Relaxed structures from a DFT study of Ga on Cu's site at the 1/2⟨110⟩ edge dislocation in Cu (Fm-3m)

They can include metastable forms and reference structures, such as a clean host or a free molecule. Learned potentials proposed many of the starting structures, and made any amorphous part.

The defect in the dipole's cell (Cu743Ga), relaxed in PBEsol with the first 506 atoms held:
744
Lattice="39.2928 0 0 0.0652 24.6673 2.1821 0 0 8.7284" pbc="T T T"
Cu 5.089 1.185 0.643
Cu 7.713 1.241 0.63
Cu 12.999 1.242 0.629
Cu 15.63 1.194 0.639
Cu 10.354 1.254 0.627
Cu 18.799 7.198 0.646
Cu 23.487 0.863 0.704
Cu 20.872 0.974 0.684
Cu 2.47 1.083 0.664
Cu 18.251 1.096 0.66
Cu 4.413 7.314 0.707
Cu 16.393 7.328 0.745
Cu 6.801 7.376 0.841
Cu 14.007 7.36 0.882
Cu 9.194 7.347 0.952
Cu 11.606 7.337 0.968
Cu 11.69 3.262 1.247
Cu 1.09 3.043 1.344
Cu 19.637 3.057 1.338
Cu 3.714 3.163 1.313
Cu 6.355 3.248 1.277
Cu 14.358 3.248 1.267
Cu 17.007 3.177 1.303
Cu 9.016 3.266 1.251
Cu 25.071 9.005 1.345
Cu 27.552 8.967 1.328
Cu 30.038 8.955 1.322
Cu 32.524 8.962 1.328
Cu 35.009 8.998 1.342
Cu 22.25 2.94 1.364
Cu 24.846 2.852 1.379
Cu 22.6 9.085 1.366
Cu 37.483 9.075 1.36
Cu 0.648 9.191 1.385
Cu 20.147 9.207 1.397
Cu 3.089 9.328 1.43
Cu 17.708 9.346 1.448
Cu 22.742 15.31 1.433
Cu 5.526 9.432 1.498
Cu 15.269 9.433 1.52
Cu 20.303 15.45 1.482
Cu 2.964 15.559 1.514
Cu 5.437 15.64 1.531
Cu 15.375 15.643 1.532
Cu 17.848 15.568 1.511
Cu 7.921 15.679 1.546
Cu 12.893 15.679 1.548
Cu 10.399 9.442 1.607
Cu 12.832 9.444 1.587
Cu 7.966 9.455 1.571
Cu 10.407 15.689 1.554
Cu 10.356 5.27 1.825
Cu 13.034 5.269 1.841
Cu 4.961 5.233 1.935
Cu 15.742 5.24 1.909
Cu 7.671 5.276 1.856
Cu 21.044 5.02 2.031
Cu 38.989 5.01 2.039
Cu 2.3 5.124 2.001
Cu 18.425 5.138 1.986
Cu 28.745 4.833 2.072
Cu 31.298 4.831 2.073
Cu 23.625 4.925 2.056
Cu 26.189 4.862 2.068
Cu 33.853 4.858 2.071
Cu 36.414 4.918 2.061
Cu 23.883 11.112 2.106
Cu 26.346 11.054 2.075
Cu 21.429 11.22 2.137
Cu 1.818 11.341 2.164
Cu 18.982 11.357 2.171
Cu 4.266 11.46 2.203
Cu 6.72 11.522 2.248
Cu 16.533 11.468 2.212
Cu 21.652 17.459 2.234
Cu 22.181 23.559 2.213
Cu 19.561 23.681 2.189
Cu 3.9 23.779 2.171
Cu 16.947 23.789 2.17
Cu 6.506 23.856 2.16
Cu 9.114 23.892 2.158
Cu 11.727 23.894 2.159
Cu 14.338 23.862 2.16
Cu 9.175 11.532 2.286
Cu 11.625 11.528 2.291
Cu 14.078 11.518 2.26
Cu 19.193 17.585 2.266
Cu 4.123 17.67 2.273
Cu 6.636 17.729 2.274
Cu 14.188 17.732 2.275
Cu 16.699 17.677 2.273
Cu 9.154 17.755 2.276
Cu 11.671 17.755 2.277
Cu 3.779 1.138 2.835
Cu 6.399 1.22 2.817
Cu 14.316 1.224 2.814
Cu 16.941 1.15 2.831
Cu 9.031 1.251 2.81
Cu 11.678 1.251 2.809
Cu 24.998 6.94 2.784
Cu 27.512 6.899 2.781
Cu 30.03 6.886 2.78
Cu 32.547 6.896 2.782
Cu 35.064 6.934 2.784
Cu 22.495 7.017 2.787
Cu 37.572 7.008 2.784
Cu 0.765 7.115 2.794
Cu 20.02 7.13 2.805
Cu 3.209 7.248 2.841
Cu 22.18 0.915 2.877
Cu 19.562 1.036 2.854
Cu 17.591 7.269 2.869
Cu 22.69 13.235 2.871
Cu 20.244 13.369 2.907
Cu 3.01 13.484 2.937
Cu 17.794 13.494 2.938
Cu 5.608 7.36 2.953
Cu 15.2 7.36 2.996
Cu 5.47 13.57 2.965
Cu 7.936 13.607 2.993
Cu 10.403 13.612 3.007
Cu 12.869 13.604 2.997
Cu 15.334 13.572 2.97
Cu 20.692 19.578 3.042
Cu 18.099 19.684 3.009
Cu 5.306 19.753 2.991
Cu 7.864 19.8 2.985
Cu 10.417 19.815 2.985
Cu 12.971 19.803 2.987
Cu 15.529 19.76 2.993
Cu 12.81 7.347 3.118
Cu 7.995 7.365 3.088
Cu 10.399 7.336 3.155
Cu 7.683 3.263 3.444
Cu 10.353 3.264 3.428
Cu 13.026 3.259 3.437
Cu 20.946 2.996 3.534
Cu 39.077 2.984 3.539
Cu 2.4 3.104 3.512
Cu 18.324 3.12 3.504
Cu 5.032 3.214 3.477
Cu 15.685 3.222 3.467
Cu 23.833 9.04 3.537
Cu 26.311 8.982 3.518
Cu 28.795 8.958 3.506
Cu 31.281 8.956 3.506
Cu 33.767 8.975 3.517
Cu 36.248 9.031 3.533
Cu 26.14 2.821 3.565
Cu 23.549 2.892 3.555
Cu 21.371 9.142 3.562
Cu 38.715 9.129 3.553
Cu 1.87 9.259 3.587
Cu 18.926 9.278 3.602
Cu 4.307 9.389 3.643
Cu 21.523 15.38 3.643
Cu 14.05 9.445 3.74
Cu 16.489 9.4 3.664
Cu 6.747 9.452 3.719
Cu 19.077 15.513 3.68
Cu 4.199 15.605 3.705
Cu 16.613 15.611 3.704
Cu 6.678 15.664 3.721
Cu 9.164 15.687 3.733
Cu 11.65 15.686 3.735
Cu 14.135 15.665 3.723
Cu 22.108 21.536 3.732
Cu 19.487 21.659 3.703
Cu 3.956 21.751 3.683
Cu 6.545 21.821 3.673
Cu 14.296 21.827 3.674
Cu 16.885 21.76 3.683
Cu 9.128 21.856 3.671
Cu 11.711 21.858 3.672
Cu 9.183 9.448 3.778
Cu 11.615 9.441 3.786
Cu 9.018 5.274 4.016
Cu 11.693 5.269 4.009
Cu 17.093 5.196 4.133
Cu 6.315 5.265 4.074
Cu 14.385 5.262 4.051
Cu 24.909 4.889 4.246
Cu 35.132 4.884 4.25
Cu 22.338 4.968 4.228
Cu 37.699 4.961 4.234
Cu 0.993 5.065 4.204
Cu 19.741 5.077 4.194
Cu 3.622 5.183 4.154
Cu 27.468 4.844 4.253
Cu 30.021 4.828 4.255
Cu 32.575 4.841 4.255
Cu 25.114 11.077 4.273
Cu 22.654 11.16 4.304
Cu 0.595 11.273 4.329
Cu 20.205 11.288 4.336
Cu 5.203 23.822 4.347
Cu 15.642 23.831 4.346
Cu 7.809 23.879 4.34
Cu 10.42 23.897 4.341
Cu 13.033 23.882 4.341
Cu 3.041 11.406 4.365
Cu 17.758 11.419 4.373
Cu 5.492 11.499 4.407
Cu 15.305 11.501 4.418
Cu 22.862 17.388 4.38
Cu 20.428 17.526 4.438
Cu 23.492 23.503 4.407
Cu 20.87 23.62 4.383
Cu 2.595 23.727 4.363
Cu 18.253 23.739 4.361
Cu 7.948 11.531 4.452
Cu 10.4 11.53 4.475
Cu 12.851 11.526 4.461
Cu 17.949 17.636 4.453
Cu 5.379 17.704 4.455
Cu 7.895 17.745 4.457
Cu 12.93 17.747 4.459
Cu 15.445 17.709 4.456
Cu 10.413 17.758 4.459
Cu 20.872 0.974 5.048
Cu 2.47 1.083 5.029
Cu 18.251 1.096 5.024
Cu 5.089 1.185 5.007
Cu 7.713 1.241 4.994
Cu 12.999 1.242 4.993
Cu 15.63 1.194 5.003
Cu 10.354 1.254 4.991
Cu 26.254 6.915 4.964
Cu 28.771 6.889 4.962
Cu 31.288 6.888 4.963
Cu 33.806 6.911 4.966
Cu 23.744 6.974 4.967
Cu 36.32 6.966 4.966
Cu 21.253 7.069 4.975
Cu 38.819 7.058 4.969
Cu 1.993 7.179 4.992
Cu 18.799 7.198 5.011
Cu 23.916 13.183 5.031
Cu 23.487 0.863 5.068
Cu 4.413 7.314 5.071
Cu 16.393 7.328 5.109
Cu 21.467 13.3 5.072
Cu 1.784 13.423 5.105
Cu 19.02 13.436 5.105
Cu 4.239 13.533 5.133
Cu 16.565 13.54 5.136
Cu 6.801 7.376 5.206
Cu 14.007 7.36 5.246
Cu 6.703 13.594 5.162
Cu 9.17 13.612 5.185
Cu 11.636 13.61 5.187
Cu 14.101 13.593 5.167
Cu 22.005 19.517 5.248
Cu 19.391 19.634 5.205
Cu 4.023 19.717 5.18
Cu 16.812 19.727 5.182
Cu 6.586 19.781 5.169
Cu 9.141 19.811 5.166
Cu 11.694 19.812 5.167
Cu 14.249 19.785 5.171
Cu 9.194 7.347 5.316
Cu 11.606 7.337 5.332
Cu 6.355 3.248 5.641
Cu 14.358 3.248 5.632
Cu 9.016 3.266 5.615
Cu 11.69 3.262 5.612
Cu 22.25 2.94 5.728
Cu 24.846 2.852 5.743
Cu 1.09 3.043 5.708
Cu 19.637 3.057 5.702
Cu 3.714 3.163 5.677
Cu 17.007 3.177 5.668
Cu 25.071 9.005 5.709
Cu 27.552 8.967 5.693
Cu 30.038 8.955 5.686
Cu 32.524 8.962 5.692
Cu 35.009 8.998 5.707
Cu 22.6 9.085 5.73
Cu 37.483 9.075 5.724
Cu 0.648 9.191 5.75
Cu 20.147 9.207 5.761
Cu 3.089 9.328 5.794
Cu 17.708 9.346 5.812
Cu 22.742 15.31 5.798
Cu 20.303 15.45 5.846
Cu 5.526 9.432 5.862
Cu 15.269 9.433 5.884
Cu 7.966 9.455 5.936
Cu 2.964 15.559 5.878
Cu 5.437 15.64 5.896
Cu 15.375 15.643 5.896
Cu 17.848 15.568 5.875
Cu 7.921 15.679 5.91
Cu 10.407 15.689 5.918
Cu 12.893 15.679 5.912
Cu 20.795 21.598 5.898
Cu 18.184 21.713 5.874
Cu 5.251 21.791 5.859
Cu 7.837 21.843 5.854
Cu 13.003 21.847 5.855
Cu 15.589 21.798 5.86
Cu 10.42 21.861 5.854
Cu 10.399 9.442 5.971
Cu 12.832 9.444 5.951
Cu 7.671 5.276 6.22
Cu 10.356 5.27 6.189
Cu 13.034 5.268 6.205
Cu 18.425 5.138 6.35
Cu 4.961 5.233 6.299
Cu 15.742 5.24 6.273
Cu 28.745 4.833 6.436
Cu 31.298 4.831 6.437
Cu 23.625 4.925 6.421
Cu 26.189 4.862 6.432
Cu 33.853 4.858 6.435
Cu 36.414 4.918 6.425
Cu 21.044 5.02 6.395
Cu 38.989 5.01 6.403
Cu 2.3 5.124 6.365
Cu 26.346 11.054 6.439
Cu 23.883 11.112 6.471
Cu 21.429 11.22 6.501
Cu 1.818 11.341 6.528
Cu 18.982 11.357 6.535
Cu 3.9 23.779 6.536
Cu 16.947 23.789 6.534
Cu 6.506 23.856 6.524
Cu 9.114 23.892 6.523
Cu 11.727 23.894 6.523
Cu 14.338 23.862 6.525
Cu 4.266 11.46 6.567
Cu 6.72 11.522 6.612
Cu 9.175 11.532 6.65
Cu 14.078 11.518 6.624
Cu 16.533 11.468 6.577
Cu 21.652 17.459 6.599
Cu 19.193 17.585 6.631
Cu 4.123 17.67 6.637
Cu 6.636 17.729 6.638
Cu 14.188 17.732 6.639
Cu 16.699 17.677 6.637
Cu 9.154 17.755 6.641
Cu 11.671 17.755 6.642
Cu 22.181 23.559 6.577
Cu 19.561 23.681 6.553
Cu 11.625 11.528 6.655
Cu 24.998 6.94 7.148
Cu 27.512 6.899 7.145
Cu 30.03 6.886 7.144
Cu 32.547 6.896 7.146
Cu 35.064 6.934 7.148
Cu 37.572 7.008 7.148
Cu 22.18 0.915 7.241
Cu 19.562 1.036 7.218
Cu 3.779 1.138 7.199
Cu 6.399 1.22 7.181
Cu 14.316 1.224 7.178
Cu 16.941 1.15 7.195
Cu 9.031 1.251 7.173
Cu 11.678 1.251 7.173
Cu 22.495 7.017 7.151
Cu 0.765 7.115 7.157
Cu 20.02 7.13 7.168
Cu 3.209 7.248 7.204
Cu 17.591 7.269 7.233
Cu 22.69 13.235 7.235
Cu 5.608 7.36 7.316
Cu 20.244 13.369 7.271
Cu 3.01 13.484 7.302
Cu 17.794 13.494 7.303
Cu 5.47 13.57 7.33
Cu 15.334 13.572 7.334
Cu 7.864 19.8 7.349
Cu 10.417 19.815 7.349
Cu 15.2 7.36 7.36
Cu 7.936 13.607 7.357
Cu 10.403 13.612 7.371
Cu 12.869 13.604 7.362
Cu 20.692 19.578 7.406
Cu 18.099 19.684 7.374
Cu 5.306 19.753 7.355
Cu 12.971 19.803 7.351
Cu 15.529 19.76 7.357
Cu 10.399 7.336 7.519
Cu 12.809 7.347 7.482
Cu 7.995 7.365 7.452
Cu 5.032 3.214 7.841
Cu 15.685 3.222 7.83
Cu 7.683 3.263 7.808
Cu 10.353 3.264 7.792
Cu 13.026 3.259 7.801
Cu 26.14 2.821 7.929
Cu 23.549 2.892 7.919
Cu 20.946 2.996 7.898
Cu 39.077 2.984 7.902
Cu 2.4 3.104 7.875
Cu 18.324 3.12 7.868
Cu 23.833 9.04 7.901
Cu 26.311 8.982 7.882
Cu 28.795 8.958 7.869
Cu 31.281 8.956 7.869
Cu 33.767 8.975 7.881
Cu 36.248 9.031 7.896
Cu 21.371 9.142 7.926
Cu 38.715 9.129 7.917
Cu 1.87 9.259 7.951
Cu 18.926 9.278 7.965
Cu 4.307 9.389 8.007
Cu 16.489 9.4 8.028
Cu 21.523 15.379 8.007
Cu 19.077 15.513 8.045
Cu 3.956 21.751 8.048
Cu 6.545 21.821 8.037
Cu 14.296 21.827 8.038
Cu 16.885 21.76 8.048
Cu 9.128 21.856 8.036
Cu 11.711 21.858 8.036
Cu 9.183 9.448 8.142
Cu 14.05 9.445 8.104
Cu 6.747 9.452 8.083
Cu 4.199 15.605 8.07
Cu 16.613 15.611 8.069
Cu 6.678 15.664 8.086
Cu 9.164 15.687 8.098
Cu 11.65 15.686 8.099
Cu 14.135 15.665 8.088
Cu 22.108 21.536 8.097
Cu 19.487 21.659 8.067
Cu 11.615 9.441 8.15
Cu 6.315 5.265 8.438
Cu 9.018 5.274 8.38
Cu 11.693 5.269 8.373
Cu 14.385 5.262 8.414
Cu 3.622 5.183 8.518
Cu 17.093 5.196 8.497
Cu 27.468 4.844 8.616
Cu 30.021 4.828 8.618
Cu 32.575 4.841 8.619
Cu 24.909 4.889 8.609
Cu 35.132 4.884 8.613
Cu 22.338 4.968 8.592
Cu 37.699 4.961 8.597
Cu 0.993 5.065 8.568
Cu 19.741 5.077 8.558
Cu 25.114 11.077 8.637
Cu 22.654 11.16 8.668
Cu 0.595 11.273 8.693
Cu 20.205 11.288 8.699
Cu 3.041 11.406 8.729
Cu 17.758 11.419 8.737
Cu 22.862 17.388 8.744
Cu 20.87 23.62 8.748
Cu 2.595 23.727 8.727
Cu 18.253 23.739 8.725
Cu 5.203 23.822 8.711
Cu 15.642 23.831 8.711
Cu 7.809 23.879 8.705
Cu 10.42 23.897 8.706
Cu 13.033 23.882 8.706
Cu 5.492 11.499 8.771
Cu 7.948 11.531 8.816
Cu 10.4 11.53 8.839
Cu 12.851 11.526 8.825
Cu 15.305 11.501 8.782
Cu 20.428 17.526 8.803
Cu 17.949 17.636 8.818
Cu 5.379 17.704 8.82
Cu 7.895 17.745 8.822
Cu 12.93 17.747 8.823
Cu 15.445 17.709 8.821
Cu 10.413 17.758 8.824
Cu 23.492 23.503 8.771
Cu 26.254 6.915 9.328
Cu 28.771 6.889 9.326
Cu 31.288 6.888 9.327
Cu 33.806 6.911 9.329
Cu 23.744 6.974 9.331
Cu 36.32 6.966 9.33
Cu 21.253 7.069 9.338
Cu 38.819 7.058 9.332
Cu 1.993 7.179 9.356
Cu 23.916 13.183 9.396
Cu 21.467 13.3 9.436
Cu 1.784 13.423 9.47
Cu 19.02 13.436 9.47
Cu 4.239 13.533 9.498
Cu 16.565 13.54 9.501
Cu 6.703 13.594 9.527
Cu 9.17 13.612 9.549
Cu 14.101 13.593 9.532
Cu 4.023 19.717 9.545
Cu 16.812 19.727 9.546
Cu 6.586 19.781 9.534
Cu 9.141 19.811 9.531
Cu 11.694 19.812 9.532
Cu 14.249 19.785 9.536
Cu 11.636 13.61 9.552
Cu 22.005 19.517 9.613
Cu 19.391 19.634 9.57
Cu 18.184 21.713 10.239
Cu 5.251 21.791 10.224
Cu 7.837 21.843 10.218
Cu 13.003 21.847 10.22
Cu 15.589 21.798 10.224
Cu 10.42 21.861 10.219
Cu 20.795 21.598 10.263
Cu 26.094 0.789 0.715
Cu 28.705 0.754 0.716
Cu 31.32 0.751 0.714
Cu 33.927 0.784 0.713
Cu 36.535 0.858 0.705
Cu 39.146 0.964 0.687
Cu 27.433 2.801 1.384
Cu 30.017 2.783 1.385
Cu 32.599 2.798 1.386
Cu 35.184 2.847 1.381
Cu 37.776 2.932 1.367
Cu 25.179 15.215 1.362
Cu 34.924 15.2 1.371
Cu 37.362 15.302 1.439
Cu 0.509 15.44 1.486
Cu 28.842 17.302 1.915
Cu 31.251 17.288 1.921
Cu 26.446 17.28 2.007
Cu 33.658 17.254 2.025
Cu 28.812 11.034 2.053
Cu 31.277 11.03 2.054
Cu 33.744 11.044 2.075
Cu 36.209 11.101 2.103
Cu 38.664 11.208 2.131
Cu 24.061 17.325 2.144
Cu 36.046 17.314 2.161
Cu 38.459 17.452 2.243
Cu 27.427 23.408 2.247
Cu 30.071 23.395 2.247
Cu 32.719 23.401 2.239
Cu 24.801 23.459 2.235
Cu 35.348 23.456 2.232
Cu 37.966 23.553 2.213
Cu 1.289 23.671 2.191
Cu 1.628 17.575 2.27
Cu 25.142 13.148 2.825
Cu 27.597 13.118 2.781
Cu 30.049 13.113 2.764
Cu 32.5 13.109 2.784
Cu 34.955 13.136 2.828
Cu 30.013 0.747 2.896
Cu 24.79 0.821 2.893
Cu 27.399 0.766 2.898
Cu 32.624 0.761 2.896
Cu 35.23 0.815 2.892
Cu 37.839 0.908 2.879
Cu 1.161 1.024 2.858
Cu 37.408 13.225 2.87
Cu 0.561 13.357 2.907
Cu 0.152 19.568 3.038
Cu 2.739 19.674 3.007
Cu 23.333 19.458 3.098
Cu 36.816 19.451 3.089
Cu 26.034 19.384 3.181
Cu 28.724 19.375 3.23
Cu 31.384 19.37 3.249
Cu 34.124 19.374 3.185
Cu 26.399 15.199 3.506
Cu 28.834 15.2 3.455
Cu 31.267 15.195 3.459
Cu 33.703 15.186 3.516
Cu 28.725 2.787 3.567
Cu 31.308 2.785 3.567
Cu 33.89 2.817 3.566
Cu 36.478 2.885 3.557
Cu 36.143 15.242 3.59
Cu 23.96 15.253 3.582
Cu 38.579 15.372 3.647
Cu 1.734 15.503 3.684
Cu 38.04 21.53 3.73
Cu 1.359 21.649 3.703
Cu 24.742 21.43 3.77
Cu 27.394 21.388 3.8
Cu 30.062 21.385 3.811
Cu 32.745 21.382 3.797
Cu 35.408 21.426 3.764
Cu 27.641 17.292 4.132
Cu 30.049 17.305 4.085
Cu 32.459 17.28 4.143
Cu 27.579 11.04 4.244
Cu 30.044 11.031 4.232
Cu 32.511 11.035 4.244
Cu 34.977 11.067 4.271
Cu 37.438 11.149 4.299
Cu 25.254 17.287 4.259
Cu 34.849 17.273 4.275
Cu 37.245 17.383 4.393
Cu 0.392 17.517 4.443
Cu 26.113 23.427 4.425
Cu 28.748 23.397 4.43
Cu 31.397 23.392 4.423
Cu 34.034 23.42 4.417
Cu 36.657 23.499 4.405
Cu 39.274 23.611 4.384
Cu 2.873 17.626 4.455
Cu 28.823 13.114 4.95
Cu 26.37 13.128 4.983
Cu 31.274 13.11 4.951
Cu 33.728 13.117 4.987
Cu 36.183 13.172 5.032
Cu 31.32 0.749 5.079
Cu 26.095 0.788 5.079
Cu 28.707 0.752 5.079
Cu 33.927 0.782 5.078
Cu 36.533 0.856 5.068
Cu 39.145 0.963 5.051
Cu 38.631 13.29 5.071
Cu 38.139 19.509 5.24
Cu 1.45 19.624 5.202
Cu 24.677 19.411 5.32
Cu 35.479 19.403 5.306
Cu 27.384 19.375 5.392
Cu 30.057 19.373 5.419
Cu 32.753 19.366 5.394
Cu 30.049 15.199 5.631
Cu 27.433 2.8 5.748
Cu 30.017 2.783 5.749
Cu 32.599 2.798 5.749
Cu 35.183 2.846 5.745
Cu 37.775 2.931 5.731
Cu 25.18 15.216 5.726
Cu 27.618 15.197 5.657
Cu 32.483 15.185 5.664
Cu 34.924 15.202 5.735
Cu 37.361 15.304 5.803
Cu 0.508 15.44 5.85
Cu 23.423 21.478 5.933
Cu 36.725 21.472 5.925
Cu 0.054 21.59 5.898
Cu 2.66 21.703 5.874
Cu 26.066 21.4 5.969
Cu 28.729 21.384 5.988
Cu 31.407 21.377 5.98
Cu 34.08 21.391 5.954
Cu 28.844 17.304 6.276
Cu 31.256 17.295 6.278
Cu 28.811 11.033 6.417
Cu 31.277 11.03 6.418
Cu 33.744 11.045 6.439
Cu 26.447 17.281 6.372
Cu 33.653 17.26 6.38
Cu 36.209 11.101 6.467
Cu 38.665 11.207 6.495
Cu 24.062 17.326 6.508
Cu 36.041 17.32 6.523
Cu 38.458 17.451 6.607
Cu 1.628 17.575 6.634
Cu 27.43 23.406 6.611
Cu 30.075 23.391 6.608
Cu 32.718 23.399 6.602
Cu 24.802 23.458 6.6
Cu 35.344 23.452 6.593
Cu 37.964 23.551 6.577
Cu 1.289 23.67 6.556
Cu 27.596 13.117 7.145
Cu 30.048 13.112 7.127
Cu 32.5 13.109 7.149
Cu 37.838 0.907 7.243
Cu 1.161 1.023 7.222
Cu 25.142 13.148 7.19
Cu 34.956 13.136 7.192
Cu 37.409 13.224 7.234
Cu 30.014 0.748 7.261
Cu 24.791 0.821 7.257
Cu 27.4 0.766 7.262
Cu 32.624 0.764 7.26
Cu 35.23 0.816 7.256
Cu 0.561 13.357 7.271
Cu 36.821 19.451 7.449
Cu 0.153 19.567 7.4
Cu 2.739 19.674 7.372
Cu 26.033 19.384 7.543
Cu 34.139 19.37 7.514
Cu 23.332 19.458 7.462
Cu 28.721 19.374 7.591
Cu 31.391 19.37 7.578
Cu 28.832 15.198 7.819
Cu 31.265 15.192 7.822
Cu 28.725 2.787 7.931
Cu 31.308 2.787 7.932
Cu 33.891 2.818 7.93
Cu 36.478 2.885 7.921
Cu 26.399 15.199 7.87
Cu 33.703 15.183 7.878
Cu 23.96 15.253 7.947
Cu 36.145 15.239 7.953
Cu 38.58 15.372 8.011
Cu 1.734 15.503 8.048
Cu 24.742 21.43 8.133
Cu 32.749 21.384 8.141
Cu 35.411 21.425 8.121
Cu 38.039 21.53 8.093
Cu 1.359 21.649 8.067
Cu 27.396 21.387 8.164
Cu 30.062 21.384 8.167
Cu 30.048 17.302 8.445
Cu 27.642 17.293 8.496
Cu 32.459 17.271 8.497
Cu 27.579 11.041 8.608
Cu 30.044 11.03 8.596
Cu 32.511 11.033 8.608
Cu 34.978 11.066 8.635
Cu 25.255 17.288 8.623
Cu 34.854 17.262 8.636
Cu 37.438 11.149 8.663
Cu 39.274 23.611 8.748
Cu 37.245 17.384 8.756
Cu 0.391 17.517 8.807
Cu 2.873 17.626 8.818
Cu 26.113 23.426 8.789
Cu 28.75 23.397 8.793
Cu 31.399 23.391 8.79
Cu 34.034 23.421 8.784
Cu 36.655 23.498 8.769
Cu 26.37 13.128 9.348
Cu 28.823 13.114 9.314
Cu 31.273 13.108 9.316
Cu 33.728 13.114 9.351
Cu 36.183 13.172 9.396
Cu 38.631 13.289 9.435
Cu 38.143 19.51 9.605
Cu 1.45 19.624 9.567
Cu 24.677 19.411 9.684
Cu 35.506 19.399 9.665
Cu 27.379 19.376 9.757
Cu 30.034 19.373 9.779
Ga 32.751 19.37 9.753
Cu 27.617 15.197 10.021
Cu 30.049 15.199 9.995
Cu 32.483 15.182 10.026
Cu 2.659 21.703 10.239
Cu 26.066 21.401 10.333
Cu 34.095 21.399 10.327
Cu 23.423 21.478 10.297
Cu 36.727 21.474 10.293
Cu 0.055 21.591 10.262
Cu 28.726 21.387 10.355
Cu 31.391 21.386 10.355
